Relaxed structures from a DFT study of interstitial H near the interface of HfO2/SiO2 on Si(001)

They can include metastable forms and reference structures, such as a clean host or a free molecule. Learned potentials proposed many of the starting structures, and made any amorphous part.

A periodic cell (H5Hf33O130Si122, net moment 1 μB), relaxed in r2SCAN:
290
Lattice="10.8885 0 0 0 10.8885 0 1.0762 -0.3654 37.9438" pbc="T T T"
O 2.857 2.734 0.129
O 8.319 8.116 0.182
Si 9.464 9.27 0.248
Si 4.037 3.858 0.273
Si 1.595 1.737 0.405
Si 2.007 7.05 0.361
Si 4.106 9.389 0.402
Si 7.203 6.973 0.482
Si 7.516 1.8 0.552
Si 9.186 3.581 0.589
Si 0.245 8.149 1.527
Si 2.83 0.054 1.598
Si 5.679 2.784 1.636
Si 8.488 0.022 1.7
Si 3.032 5.466 1.707
Si 5.635 8.198 1.729
Si 0.105 2.768 1.841
Si 8.311 5.386 1.782
Si 4.277 1.381 2.959
Si 9.787 6.796 2.982
Si 1.532 9.534 2.984
Si 7.037 9.575 3.033
Si 6.929 4.105 3.145
Si 1.564 4.162 3.058
Si 4.344 6.808 3.116
Si 9.787 1.298 3.182
Si 5.632 0.031 4.37
Si 2.934 2.742 4.361
Si 8.35 2.708 4.428
Si 0.215 5.493 4.429
Si 2.913 8.193 4.375
Si 8.406 8.166 4.356
Si 5.647 5.469 4.522
Si 0.26 10.839 4.481
Si 1.613 1.376 5.773
Si 6.983 1.365 5.773
Si 4.252 4.085 5.792
Si 9.731 4.095 5.764
Si 1.568 6.849 5.772
Si 7.059 6.837 5.794
Si 4.286 9.55 5.75
Si 9.736 9.498 5.783
Si 8.366 -0.002 7.103
Si 0.219 2.732 7.112
Si 5.639 2.734 7.129
Si 2.911 5.478 7.125
Si 5.662 8.197 7.123
Si 2.953 0.022 7.152
Si 8.388 5.448 7.16
Si 0.204 8.161 7.156
Si 4.314 1.388 8.518
Si 9.734 1.358 8.456
Si 1.556 4.121 8.479
Si 6.996 4.077 8.502
Si 4.296 6.818 8.481
Si 9.74 6.809 8.533
Si 1.572 9.53 8.492
Si 7.032 9.546 8.494
Si 11.06 -0.022 9.822
Si 8.361 2.693 9.84
Si 2.94 2.789 9.826
Si 2.948 8.18 9.85
Si 5.685 0.016 9.858
Si 5.636 5.45 9.858
Si 11.09 5.443 9.883
Si 8.362 8.175 9.88
Si 1.561 1.38 11.071
Si 9.678 4.081 11.199
Si 1.569 6.833 11.215
Si 6.983 6.81 11.228
Si 4.35 9.534 11.198
Si 7.065 1.309 11.268
Si 4.263 4.146 11.263
Si 9.708 9.536 11.264
H 6.668 3.452 11.377
Si 2.974 0.097 12.402
Si 11.062 2.657 12.433
Si 5.728 2.817 12.592
Si 2.934 5.541 12.614
Si 8.339 5.464 12.59
Si 5.679 8.184 12.633
Si 11.108 8.184 12.584
Si 8.345 -0.057 12.716
Si 1.521 4.046 13.715
Si 1.676 9.614 13.747
Si 4.306 1.323 13.913
Si 9.792 1.33 13.936
Si 9.735 6.822 13.941
Si 7.021 4.141 14.068
Si 4.252 6.925 14.053
Si 7 9.48 14.165
Si 2.64 2.531 15.06
Si 10.938 5.185 15.085
Si 0.572 0.191 15.17
Si 8.732 2.968 15.207
Si 3.283 8.781 15.229
Si 5.095 10.413 15.243
Si 5.844 5.778 15.332
Si 8.242 7.851 15.473
O 1.598 1.39 15.603
O 9.847 4.085 15.697
O 7.052 6.78 15.787
H 0.848 5.812 16.162
O 3.063 3.342 16.405
O 8.189 2.179 16.533
H 5.373 -0.032 16.64
O 11.21 10.262 16.575
O 5.093 5.435 16.738
O 2.494 8.659 16.695
O 8.914 8.11 16.958
Si 1.289 9.369 17.546
O 6.477 3.57 17.871
Si 7.856 2.731 18.018
Si 2.591 3.387 17.954
O 10.033 5.923 17.989
O 1.067 3.983 18.078
Si 5.309 4.659 18.129
Si 9.789 7.513 18.199
O 11.227 8.254 18.232
O 9.22 3.485 18.513
O 2.679 1.899 18.557
O 3.826 4.21 18.644
Si 10.502 4.505 18.648
O 1.968 10.264 18.711
O 7.428 1.532 18.989
O 5.946 5.577 19.302
Si 2.073 0.773 19.528
O 9.006 7.749 19.63
O 0.573 1.298 19.894
O 6.668 10.088 19.988
O 10.728 4.76 20.219
Si 7.532 0.562 20.263
O 9.132 0.279 20.429
Si 6.386 5.199 20.816
O 2.94 0.603 20.876
Si 10.392 1.051 21.054
O 7.832 4.544 21.087
Si 9.199 8.004 21.225
Hf 5.999 8.816 21.318
O 5.284 4.166 21.446
O 6.382 6.674 21.513
O 10.368 8.969 21.583
O 7.086 1.22 21.661
O 3.255 5.771 21.665
Hf 9.722 4.481 21.829
O 10.031 2.434 21.9
O 4.146 8.246 21.881
O 9.324 6.595 22.081
O 7.859 8.584 22.055
O 2.849 3.157 22.173
Si 3.888 4.379 22.198
O 1.548 7.709 22.151
O 11.041 0.295 22.336
Si 3.013 7.199 22.371
O 5.39 10.293 22.581
Hf 3.15 1.049 22.791
O 11.293 4.828 23.148
Hf 0.692 9.247 23.124
Hf 7.583 6.651 23.334
O 2.583 9.97 23.288
Hf 6.578 0.862 23.545
O 4.903 1.973 23.588
O 1.589 1.825 23.736
O 6.47 5.024 23.821
O 3.838 4.616 23.855
Hf 10.434 1.552 23.958
O 8.408 1.996 24.011
O 8.86 4.879 23.951
O 3.345 7.222 24.046
O 5.879 7.631 24.039
Hf 4.436 9.208 24.128
Hf 1.844 3.84 24.176
Hf 10.429 6.046 24.735
O 11.461 7.841 24.66
O 10.633 10.614 24.733
O 8.729 7.466 24.789
O 6.219 10.158 24.896
Hf 7.503 3.621 25.013
Hf 5.039 5.938 24.985
O 3.715 0.348 25.058
O 10.997 3.085 25.259
O 1.378 5.493 25.469
O 6.58 1.683 25.552
Hf 4.541 2.212 25.725
O 2.715 3.022 25.901
O 5.587 4.024 25.93
Hf 2.154 7.329 26.01
O 3.714 8.784 26.031
O 6.698 6.284 26.324
O 3.758 6.035 26.508
O 8.601 9.78 26.524
O 9.787 6.005 26.609
Hf 6.817 -0.235 26.761
O 1.453 0.786 26.848
Hf 8.296 7.597 26.785
Hf 10.52 10.432 26.788
O 7.994 3.768 26.907
O 1.278 9.13 26.868
Hf 3.018 10.485 26.905
O 9.921 1.464 27.033
Hf 0.935 2.725 27.158
O 4.688 0.899 27.354
O 6.492 8.826 27.558
Hf 6.506 4.925 27.892
O 9.97 7.954 28.021
O 1.942 6.914 28.07
O 7.264 1.142 28.194
O 10.386 3.923 28.203
O 2.237 3.8 28.319
Hf 8.873 2.505 28.378
O 4.901 3.676 28.451
Hf 3.375 5.481 28.492
O 8.02 6.182 28.548
Hf 9.952 5.864 28.751
O 5.22 6.397 28.847
O 2.768 9.73 28.866
O 10.616 10.343 28.872
Hf 0.831 8.521 28.976
Hf 5.593 1.888 29.204
O 0.92 1.876 29.346
O 7.295 3.479 29.403
Hf 5.76 8.337 29.388
O 5.405 10.494 29.66
O 3.723 1.516 29.896
O 11.066 6.945 30.112
Hf 2.351 2.979 30.2
O 9.274 1.89 30.272
O 2.902 5.121 30.379
O 7.375 8.21 30.367
Hf 3.601 10.372 30.52
Hf 10.895 0.499 30.583
O 9.532 4.675 30.738
O 4.398 8.48 30.888
O 0.917 9.37 30.883
O 5.846 2.51 31.236
Hf 7.923 3.253 31.393
O 1.938 0.867 31.602
O 1.049 3.697 31.652
Si 7.705 8.411 31.936
Si 10.571 4.513 31.957
O 3.497 3.389 32.069
O 7.066 4.936 32.072
Hf 11.159 7.876 32.136
O 9.166 7.85 32.198
O 9.875 0.099 32.273
O 2.389 7.22 32.255
O 7.456 9.959 32.307
Si 4.825 2.605 32.511
Hf 2.509 5.193 32.457
O 7.803 1.714 32.625
O 11.229 5.823 32.621
O 3.201 9.844 32.697
O 6.495 7.597 32.755
Si 8.402 0.253 32.917
O 4.252 1.122 32.88
O 4.717 5.951 32.941
Si 2.738 0.482 32.991
Hf 4.049 7.96 32.956
O 9.752 3.6 33.06
Si 6.367 5.944 33.09
O 5.435 3.32 33.844
O 11.188 8.726 33.926
O 1.915 0.784 34.311
O 2.429 5.205 34.419
O 8.254 0.071 34.54
O 7.177 5.84 34.503
Si 9.973 3.445 34.722
O 3.406 7.624 34.813
O 11.499 2.889 35.062
O 9.248 7.471 35.235
O 3.478 2.544 35.322
O 8.778 2.517 35.25
O 9.629 4.919 35.276
Si 1.946 1.963 35.437
Si 5.105 2.801 35.371
Si 2.432 6.459 35.437
Si 10.745 8.143 35.356
O 6.19 1.573 35.519
Si 8.476 6.065 35.467
Si 7.803 1.246 35.553
O 11.813 6.986 35.726
O 5.433 3.811 36.611
O 10.798 9.229 36.596
O 1.854 1.274 36.901
O 2.861 5.891 36.9
O 7.855 5.997 36.967
O 8.153 0.784 37.051
H 5.831 9.595 37.135
H 10.749 3.64 37.205
O 4.101 7.888 37.869

A periodic cell (H5Hf33O130Si122, charge +1), relaxed in r2SCAN:
290
Lattice="10.8885 0 0 0 10.8885 0 1.0762 -0.3654 37.9438" pbc="T T T"
O 2.869 2.723 0.133
O 8.332 8.107 0.189
Si 9.474 9.264 0.237
Si 4.047 3.85 0.26
Si 2.017 7.04 0.345
Si 1.602 1.73 0.39
Si 4.119 9.381 0.388
Si 7.526 1.792 0.535
Si 7.212 6.965 0.47
Si 9.198 3.573 0.575
Si 0.257 8.14 1.513
Si 2.839 0.045 1.582
Si 5.69 2.773 1.623
Si 8.498 0.015 1.686
Si 3.042 5.457 1.693
Si 5.646 8.19 1.718
Si 0.113 2.758 1.83
Si 8.321 5.376 1.768
Si 4.287 1.368 2.943
Si 1.576 4.15 3.043
Si 9.8 6.785 2.966
Si 1.545 9.521 2.968
Si 7.049 9.566 3.018
Si 6.942 4.092 3.129
Si 4.356 6.795 3.101
Si 9.797 1.286 3.167
Si 2.944 2.728 4.345
Si 8.419 8.156 4.338
Si 5.643 0.017 4.354
Si 8.363 2.696 4.413
Si 0.228 5.481 4.412
Si 2.926 8.18 4.357
Si 5.659 5.454 4.503
Si 0.272 10.825 4.463
Si 9.749 4.079 5.746
Si 4.3 9.531 5.734
Si 1.623 1.359 5.758
Si 6.995 1.351 5.754
Si 4.264 4.07 5.773
Si 1.581 6.836 5.755
Si 7.075 6.821 5.772
Si 9.751 9.486 5.767
Si 2.964 0.003 7.132
Si 8.377 -0.015 7.084
Si 0.23 2.713 7.101
Si 5.649 2.717 7.109
Si 8.409 5.436 7.135
Si 2.923 5.461 7.107
Si 0.219 8.148 7.139
Si 5.676 8.172 7.102
Si 9.738 1.344 8.448
Si 4.328 1.365 8.495
Si 1.574 4.1 8.463
Si 7.015 4.066 8.468
Si 4.308 6.798 8.464
Si 9.759 6.792 8.513
Si 1.584 9.515 8.477
Si 7.045 9.524 8.465
Si 5.704 -0.009 9.825
Si 11.073 -0.036 9.813
Si 8.363 2.688 9.821
Si 2.963 2.767 9.808
Si 5.663 5.43 9.83
Si 2.965 8.165 9.836
Si 11.115 5.429 9.863
Si 8.386 8.167 9.851
Si 1.575 1.369 11.059
Si 7.06 1.3 11.234
Si 4.331 4.089 11.237
Si 9.702 4.058 11.173
Si 1.603 6.803 11.202
Si 6.989 6.814 11.189
Si 4.36 9.53 11.178
Si 9.727 9.514 11.252
Si 2.982 0.081 12.395
Si 11.076 2.64 12.427
Si 8.38 5.498 12.533
Si 5.665 2.642 12.573
Si 2.968 5.474 12.589
Si 5.7 8.187 12.61
Si 11.134 8.156 12.57
Si 8.35 -0.07 12.689
Si 1.54 4.017 13.717
Si 1.681 9.603 13.738
Si 7.193 3.916 13.811
Si 4.296 1.293 13.943
Si 9.829 1.276 13.918
Si 9.769 6.8 13.943
Si 4.199 6.974 13.992
Si 7.012 9.462 14.155
H 6.123 4.562 14.853
Si 2.646 2.514 15.084
Si 10.961 5.159 15.09
Si 0.591 0.165 15.175
Si 8.801 2.889 15.213
Si 3.27 8.804 15.241
Si 5.118 10.392 15.259
Si 5.665 6.011 15.475
Si 8.262 7.829 15.451
O 1.599 1.374 15.616
O 9.863 4.053 15.68
O 7.1 6.679 15.713
H 0.862 5.79 16.167
O 3.062 3.349 16.416
O 8.148 2.179 16.52
O 11.204 10.239 16.567
H 5.401 -0.063 16.656
O 2.49 8.655 16.699
O 4.996 5.617 16.868
O 8.887 8.087 16.944
Si 1.278 9.359 17.561
O 6.444 3.653 17.741
Si 7.799 2.773 17.999
Si 2.566 3.374 17.968
O 10.019 5.914 17.956
O 1.04 3.968 18.066
Si 5.274 4.688 18.18
Si 9.771 7.499 18.198
O 11.211 8.235 18.214
O 2.658 1.881 18.546
O 9.178 3.503 18.477
Si 10.475 4.503 18.645
O 3.803 4.195 18.663
O 1.95 10.258 18.716
O 7.314 1.62 18.995
O 5.95 5.56 19.342
Si 2.057 0.768 19.545
O 8.981 7.742 19.612
O 11.449 1.3 19.898
O 6.636 10.129 19.976
O 10.702 4.768 20.205
Si 7.484 0.615 20.253
O 9.093 0.354 20.361
O 2.931 0.607 20.882
Si 6.39 5.206 20.866
Si 10.356 1.075 21.047
O 7.832 4.544 21.102
Si 9.194 8.021 21.209
Hf 5.992 8.851 21.326
O 5.283 4.17 21.469
O 6.389 6.697 21.521
O 10.383 8.977 21.517
O 7.065 1.25 21.663
O 3.26 5.783 21.657
Hf 9.722 4.501 21.847
O 4.142 8.26 21.849
O 10.022 2.461 21.892
O 7.865 8.62 22.038
O 9.317 6.619 22.071
O 1.547 7.719 22.135
O 2.846 3.168 22.177
Si 3.88 4.393 22.21
O 10.965 0.296 22.331
Si 3.013 7.215 22.358
O 5.372 10.321 22.582
Hf 3.15 1.061 22.806
O 11.296 4.852 23.143
Hf 0.678 9.254 23.102
Hf 7.586 6.686 23.345
O 2.563 9.981 23.276
Hf 6.571 0.884 23.556
O 4.899 1.998 23.598
O 1.568 1.828 23.715
O 6.471 5.054 23.811
O 3.826 4.638 23.86
O 8.861 4.901 23.946
Hf 10.419 1.557 23.965
O 8.398 2.017 24.003
O 3.348 7.246 24.032
O 5.878 7.663 24.032
Hf 4.424 9.23 24.133
Hf 1.835 3.847 24.177
O 11.462 7.852 24.642
Hf 10.429 6.061 24.742
O 10.629 10.618 24.73
O 8.737 7.491 24.792
O 6.21 10.179 24.895
O 3.705 0.363 25.042
Hf 7.497 3.643 25.009
Hf 5.038 5.961 24.98
O 10.992 3.1 25.253
O 1.378 5.505 25.468
O 6.578 1.702 25.554
Hf 4.54 2.231 25.733
O 2.708 3.027 25.892
O 5.582 4.044 25.915
Hf 2.151 7.343 26.004
O 3.711 8.799 26.028
O 6.7 6.295 26.313
O 3.757 6.055 26.5
O 8.592 9.795 26.524
O 9.786 6.017 26.611
Hf 6.805 -0.227 26.766
O 1.445 0.797 26.84
Hf 8.292 7.614 26.79
Hf 10.512 10.441 26.786
O 7.991 3.782 26.899
O 1.271 9.139 26.86
Hf 3.008 10.498 26.902
O 9.914 1.475 27.021
Hf 0.928 2.735 27.157
O 4.686 0.899 27.344
O 6.491 8.827 27.553
Hf 6.503 4.936 27.887
O 9.963 7.967 28.021
O 1.939 6.925 28.062
O 7.261 1.15 28.192
O 10.382 3.933 28.199
O 2.236 3.809 28.31
Hf 8.868 2.514 28.372
O 4.901 3.672 28.427
Hf 3.368 5.492 28.482
O 8.014 6.194 28.545
Hf 9.946 5.872 28.751
O 5.217 6.399 28.839
O 2.762 9.741 28.857
O 10.614 10.354 28.866
Hf 0.827 8.531 28.971
Hf 5.593 1.896 29.2
O 0.918 1.886 29.336
O 7.292 3.491 29.396
Hf 5.759 8.34 29.385
O 5.402 10.496 29.648
O 3.723 1.522 29.888
O 11.066 6.953 30.107
Hf 2.351 2.986 30.192
O 9.272 1.9 30.265
O 2.904 5.127 30.37
O 7.374 8.213 30.363
Hf 3.599 10.377 30.512
Hf 10.894 0.508 30.577
O 9.53 4.684 30.735
O 4.395 8.484 30.88
O 0.916 9.379 30.877
O 5.846 2.515 31.229
Hf 7.923 3.26 31.387
O 1.937 0.875 31.595
O 1.05 3.706 31.643
Si 7.704 8.418 31.931
Si 10.572 4.521 31.951
O 3.497 3.395 32.061
O 7.065 4.942 32.067
Hf 11.158 7.883 32.128
O 2.389 7.227 32.249
O 9.166 7.86 32.197
O 9.874 0.105 32.265
O 7.452 9.968 32.296
Hf 2.51 5.2 32.447
Si 4.825 2.61 32.502
O 7.803 1.723 32.623
O 11.229 5.831 32.616
O 3.201 9.851 32.688
O 6.494 7.605 32.752
Si 8.401 0.259 32.906
O 4.252 1.129 32.876
O 4.717 5.957 32.935
Hf 4.049 7.967 32.949
Si 2.738 0.488 32.981
O 9.756 3.604 33.055
Si 6.367 5.952 33.082
O 5.436 3.323 33.837
O 11.195 8.727 33.923
O 1.917 0.787 34.304
O 2.428 5.204 34.41
O 8.257 0.071 34.531
O 7.178 5.844 34.497
Si 9.976 3.446 34.713
O 3.407 7.625 34.809
O 11.501 2.892 35.062
O 9.252 7.472 35.236
O 3.482 2.545 35.325
O 8.784 2.517 35.25
O 9.632 4.919 35.273
Si 10.751 8.141 35.348
Si 1.949 1.966 35.426
Si 5.109 2.801 35.36
Si 2.435 6.458 35.425
Si 7.807 1.246 35.54
O 6.194 1.574 35.514
Si 8.479 6.065 35.455
O 11.818 6.986 35.729
O 5.439 3.808 36.606
O 10.802 9.227 36.591
O 1.858 1.274 36.894
O 2.867 5.882 36.889
O 8.156 0.777 37.041
O 7.859 5.995 36.96
H 5.848 9.587 37.124
H 10.771 3.638 37.198
O 4.114 7.878 37.864

A periodic cell (H5Hf33O130Si122, charge -1), relaxed in r2SCAN:
290
Lattice="10.8885 0 0 0 10.8885 0 1.0762 -0.3654 37.9438" pbc="T T T"
O 2.877 2.749 0.103
O 8.342 8.129 0.154
Si 9.484 9.287 0.237
Si 4.057 3.875 0.263
Si 1.618 1.753 0.4
Si 2.027 7.068 0.356
Si 4.127 9.405 0.385
Si 7.535 1.816 0.547
Si 7.224 6.991 0.473
Si 9.208 3.596 0.575
Si 0.267 8.17 1.517
Si 2.855 0.07 1.585
Si 5.7 2.802 1.627
Si 8.511 0.04 1.69
Si 3.055 5.485 1.696
Si 5.658 8.22 1.714
Si 0.128 2.789 1.829
Si 8.338 5.405 1.766
Si 4.298 1.399 2.951
Si 1.588 4.181 3.049
Si 9.811 6.815 2.973
Si 1.557 9.553 2.972
Si 7.059 9.595 3.022
Si 6.957 4.125 3.13
Si 4.37 6.828 3.101
Si 9.812 1.317 3.168
Si 8.429 8.188 4.344
Si 5.657 0.05 4.362
Si 8.378 2.729 4.416
Si 2.958 2.762 4.352
Si 0.242 5.514 4.419
Si 2.94 8.213 4.362
Si 0.287 -0.028 4.467
Si 5.676 5.491 4.502
Si 4.311 9.567 5.744
Si 1.636 1.396 5.764
Si 7.01 1.388 5.76
Si 4.285 4.108 5.772
Si 9.761 4.114 5.755
Si 1.596 6.871 5.761
Si 7.082 6.857 5.78
Si 9.763 9.522 5.766
Si 2.978 0.046 7.141
Si 8.393 0.02 7.089
Si 0.247 2.751 7.111
Si 5.666 2.759 7.115
Si 2.947 5.498 7.106
Si 8.416 5.472 7.141
Si 0.231 8.188 7.14
Si 5.688 8.212 7.116
Si 4.343 1.413 8.502
Si 9.749 1.381 8.456
Si 1.606 4.139 8.462
Si 7.027 4.105 8.485
Si 4.322 6.833 8.479
Si 9.766 6.835 8.509
Si 1.594 9.558 8.48
Si 7.057 9.569 8.477
Si 11.085 0.005 9.824
Si 5.726 0.054 9.834
Si 8.382 2.723 9.833
Si 2.993 2.819 9.828
Si 11.135 5.47 9.836
Si 2.971 8.21 9.838
Si 5.676 5.469 9.852
Si 8.391 8.202 9.86
Si 1.597 1.412 11.065
Si 9.741 4.109 11.147
Si 1.596 6.845 11.191
Si 7.02 6.842 11.212
Si 4.383 9.573 11.163
Si 7.056 1.372 11.267
Si 4.35 4.135 11.281
Si 9.726 9.558 11.261
Si 3.012 0.123 12.39
Si 11.099 2.694 12.427
Si 8.411 5.474 12.521
Si 5.743 2.757 12.648
Si 2.981 5.567 12.585
Si 5.685 8.219 12.6
Si 11.123 8.19 12.576
Si 8.346 -0.029 12.699
Si 1.575 4.08 13.709
Si 1.692 9.641 13.717
Si 4.329 1.355 13.923
Si 9.812 1.353 13.912
Si 9.736 6.825 13.932
Si 7.104 4.166 13.969
Si 4.265 6.972 14.008
Si 7.004 9.47 14.15
H 4.609 4.417 14.842
Si 0.596 0.23 15.128
Si 2.688 2.57 15.067
Si 10.965 5.201 15.067
Si 8.759 3.007 15.158
Si 5.639 5.558 15.242
Si 3.286 8.8 15.193
Si 5.105 10.42 15.225
Si 8.119 7.73 15.439
O 1.617 1.422 15.575
O 6.949 6.651 15.649
O 9.895 4.088 15.699
H 0.859 5.834 16.155
O 8.155 2.249 16.487
O 3.051 3.329 16.459
O 11.207 10.298 16.534
H 5.387 -0.038 16.626
O 2.472 8.664 16.659
O 5.112 5.537 16.832
O 8.802 8.018 16.937
Si 1.259 9.372 17.492
O 6.441 3.566 17.934
Si 7.832 2.743 17.987
Si 2.588 3.381 17.992
O 10.029 5.909 17.993
O 1.056 3.962 18.115
Si 5.285 4.687 18.152
Si 9.739 7.495 18.153
O 11.159 8.273 18.162
O 9.199 3.477 18.521
O 2.673 1.89 18.602
Si 10.485 4.49 18.64
O 3.811 4.209 18.7
O 1.931 10.241 18.694
O 7.454 1.498 18.937
O 5.928 5.575 19.357
Si 2.044 0.741 19.517
O 8.992 7.732 19.62
O 11.432 1.268 19.891
O 6.654 10.081 19.979
Si 7.512 0.565 20.234
O 10.703 4.752 20.22
O 9.1 0.262 20.47
Si 6.372 5.172 20.846
O 2.896 0.56 20.883
Si 10.375 1.032 21.058
O 7.819 4.527 21.137
Si 9.193 7.984 21.208
Hf 5.999 8.789 21.287
O 5.281 4.13 21.484
O 7.038 1.239 21.622
O 6.365 6.649 21.555
O 10.362 8.948 21.582
O 3.254 5.752 21.676
Hf 9.717 4.467 21.825
O 10.032 2.418 21.912
O 4.15 8.23 21.911
O 7.849 8.565 22.04
O 9.321 6.584 22.087
O 2.825 3.143 22.18
Si 3.876 4.354 22.206
O 1.549 7.692 22.153
O 11.035 0.278 22.34
Si 3.011 7.179 22.378
O 5.409 10.259 22.564
Hf 3.121 1.029 22.78
Hf 0.685 9.23 23.117
O 11.286 4.821 23.155
Hf 7.579 6.63 23.334
O 2.577 9.95 23.294
Hf 6.567 0.856 23.508
O 4.884 1.948 23.571
O 1.576 1.81 23.746
O 6.464 5.003 23.836
O 3.829 4.588 23.867
Hf 10.423 1.537 23.956
O 8.397 1.98 24
O 8.854 4.87 23.969
O 3.34 7.196 24.054
O 5.878 7.609 24.068
Hf 4.443 9.184 24.112
Hf 1.831 3.826 24.178
Hf 10.424 6.037 24.734
O 11.459 7.83 24.66
O 10.623 10.598 24.734
O 8.725 7.46 24.791
O 6.21 10.155 24.882
Hf 7.499 3.605 25.014
Hf 5.034 5.92 24.991
O 3.703 0.339 25.057
O 10.986 3.072 25.262
O 6.568 1.675 25.533
O 1.37 5.481 25.476
Hf 4.531 2.2 25.702
O 2.705 3.008 25.907
O 5.581 4.009 25.947
Hf 2.152 7.319 26.006
O 3.709 8.775 26.022
O 6.693 6.274 26.335
O 3.753 6.025 26.514
O 8.592 9.773 26.52
O 9.781 5.999 26.612
Hf 6.81 -0.236 26.741
O 1.444 0.774 26.85
Hf 8.29 7.59 26.78
Hf 10.514 10.418 26.785
O 7.99 3.759 26.908
O 1.275 9.121 26.865
Hf 3.015 10.477 26.892
O 9.914 1.45 27.032
Hf 0.932 2.715 27.156
O 4.682 0.901 27.346
O 6.479 8.829 27.549
Hf 6.503 4.918 27.897
O 9.968 7.954 28.014
O 1.94 6.909 28.07
O 7.255 1.139 28.183
O 10.382 3.915 28.2
O 2.23 3.8 28.319
Hf 8.869 2.496 28.372
O 4.894 3.684 28.474
Hf 3.375 5.477 28.494
O 8.019 6.175 28.554
Hf 9.951 5.858 28.744
O 5.219 6.399 28.85
O 2.769 9.723 28.859
O 10.614 10.338 28.873
Hf 0.831 8.516 28.97
Hf 5.588 1.882 29.198
O 0.92 1.872 29.345
O 7.294 3.471 29.401
Hf 5.756 8.341 29.381
O 5.4 10.498 29.66
O 3.718 1.512 29.891
O 11.063 6.942 30.106
Hf 2.352 2.978 30.196
O 9.273 1.883 30.268
O 2.894 5.121 30.38
O 7.375 8.221 30.356
Hf 3.592 10.369 30.515
Hf 10.895 0.495 30.579
O 9.535 4.669 30.733
O 4.396 8.48 30.882
O 0.926 9.367 30.878
O 5.847 2.503 31.231
Hf 7.924 3.248 31.389
O 1.939 0.862 31.601
O 1.051 3.69 31.652
Si 7.708 8.412 31.926
Si 10.573 4.508 31.952
O 3.501 3.386 32.063
O 7.068 4.934 32.062
Hf 11.163 7.872 32.129
O 9.169 7.85 32.184
O 9.877 0.096 32.27
O 2.391 7.216 32.25
O 7.459 9.957 32.306
Si 4.828 2.602 32.506
Hf 2.51 5.188 32.458
O 7.805 1.711 32.62
O 11.232 5.819 32.614
O 6.498 7.595 32.742
O 3.203 9.842 32.693
Si 8.405 0.252 32.916
O 4.255 1.119 32.876
O 4.723 5.949 32.937
Hf 4.052 7.958 32.949
Si 2.741 0.479 32.989
O 9.752 3.599 33.055
Si 6.373 5.943 33.082
O 5.444 3.319 33.834
O 11.194 8.73 33.913
O 1.921 0.784 34.309
O 2.436 5.21 34.417
O 8.258 0.073 34.539
O 7.187 5.844 34.492
Si 9.979 3.447 34.718
O 3.411 7.629 34.803
O 11.506 2.891 35.048
O 8.781 2.52 35.241
O 9.257 7.478 35.217
O 3.485 2.552 35.305
O 9.637 4.925 35.264
Si 10.753 8.152 35.347
Si 1.955 1.967 35.432
Si 5.113 2.808 35.365
Si 2.439 6.466 35.435
O 6.195 1.576 35.511
Si 8.485 6.072 35.46
Si 7.809 1.25 35.553
O 11.818 6.991 35.711
O 5.447 3.825 36.594
O 10.813 9.243 36.578
O 1.87 1.283 36.895
O 2.871 5.904 36.895
O 8.164 0.791 37.047
O 7.867 6.012 36.957
H 5.847 9.607 37.112
H 10.766 3.647 37.185
O 4.122 7.901 37.848
